Relaxed structures: In0.5625Al0.0625Ga0.375As/GaAs0.5Sb0.5 on InP(001)

Each layer is strained to the substrate's lattice, and an alloy is one quasirandom cell.

A superlattice of the two layers (Al2As38Ga31In15Sb10), relaxed in r2SCAN:
96
Lattice="8.3226 0 0 0 8.3226 0 0 0 35.3321" pbc="T T T"
In 8.303 4.14 0.595
In 8.274 0.026 0.69
Al 4.183 4.043 0.678
In 4.205 0.091 0.76
As 2.161 4.135 2.053
As 6.168 4.051 2.145
As 2.059 0.001 2.238
As 6.261 0.102 2.367
In 2.071 2.135 3.733
Ga 6.246 2.15 3.721
In 2.097 6.167 3.708
In 6.227 6.169 3.721
As 4.268 2.182 5.183
As 8.211 2.19 5.199
As 0.003 6.128 5.284
As 4.159 6.133 5.306
In 4.199 0.034 6.691
In 8.282 0.025 6.708
Ga 4.198 4.119 6.697
Ga 8.287 4.13 6.702
As 2.084 4.057 8.019
As 6.24 4.159 8.131
As 2.093 0.101 8.215
As 6.225 8.314 8.325
Ga 2.098 2.14 9.56
Ga 6.228 2.13 9.578
In 2.104 6.182 9.586
Ga 6.227 6.184 9.598
As 0.005 2.119 10.888
As 4.16 2.205 10.97
As 8.22 6.218 11.009
As 4.273 6.121 11.089
In 4.185 0.038 12.473
In 8.289 0.05 12.486
Al 4.2 4.125 12.528
In 8.281 4.124 12.555
As 2.188 4.163 13.938
As 2.08 8.316 14.006
As 6.231 0.118 14.092
As 6.131 4.046 14.07
In 2.112 2.099 15.541
In 6.223 6.25 15.523
Ga 6.203 2.075 15.559
In 2.097 6.219 15.558
As 8.22 2.084 16.979
As 4.257 2.07 17.071
As 8.304 6.242 17.102
As 4.179 6.259 17.143
Ga 8.295 0.044 18.415
Ga 8.224 4.121 18.383
Ga 4.264 4.151 18.432
Ga 4.182 0.015 18.486
As 2.054 0.04 19.811
As 6.264 0.016 19.843
Sb 2.064 4.135 19.866
As 6.265 4.147 19.86
Ga 6.254 2.072 21.248
Ga 6.315 6.25 21.185
Ga 2.073 1.97 21.343
Ga 1.985 6.367 21.253
As 4.193 2.034 22.667
As 8.295 2.047 22.67
Sb 4.174 6.274 22.708
As 8.289 6.283 22.659
Ga 8.319 4.164 23.982
Ga 8.233 0.007 24.09
Ga 4.16 4.033 24.093
Ga 4.27 0.114 24.203
Sb 2.054 0.039 25.626
As 6.287 0.047 25.604
Sb 2.041 4.119 25.617
Sb 6.277 4.133 25.612
Ga 6.249 6.365 27.016
Ga 6.35 1.975 27.136
Ga 2.082 6.241 27.134
Ga 1.957 2.078 27.255
Sb 4.204 6.282 28.646
As 8.277 2.032 28.674
Sb 4.19 2.05 28.653
Sb 8.287 6.275 28.651
Ga 8.21 4.054 30.067
Ga 8.32 0.092 30.206
Ga 4.293 4.166 30.166
Ga 4.16 0.006 30.278
As 2.066 0.037 31.629
As 6.256 0.031 31.611
As 6.284 4.135 31.594
Sb 2.058 4.151 31.551
Ga 6.331 6.246 32.932
Ga 6.233 2.082 33.022
Ga 1.985 6.329 33.024
Ga 2.101 2.024 33.093
As 8.309 2.05 34.372
As 8.286 6.277 34.407
As 4.185 2.139 34.459
Sb 4.193 6.179 34.46
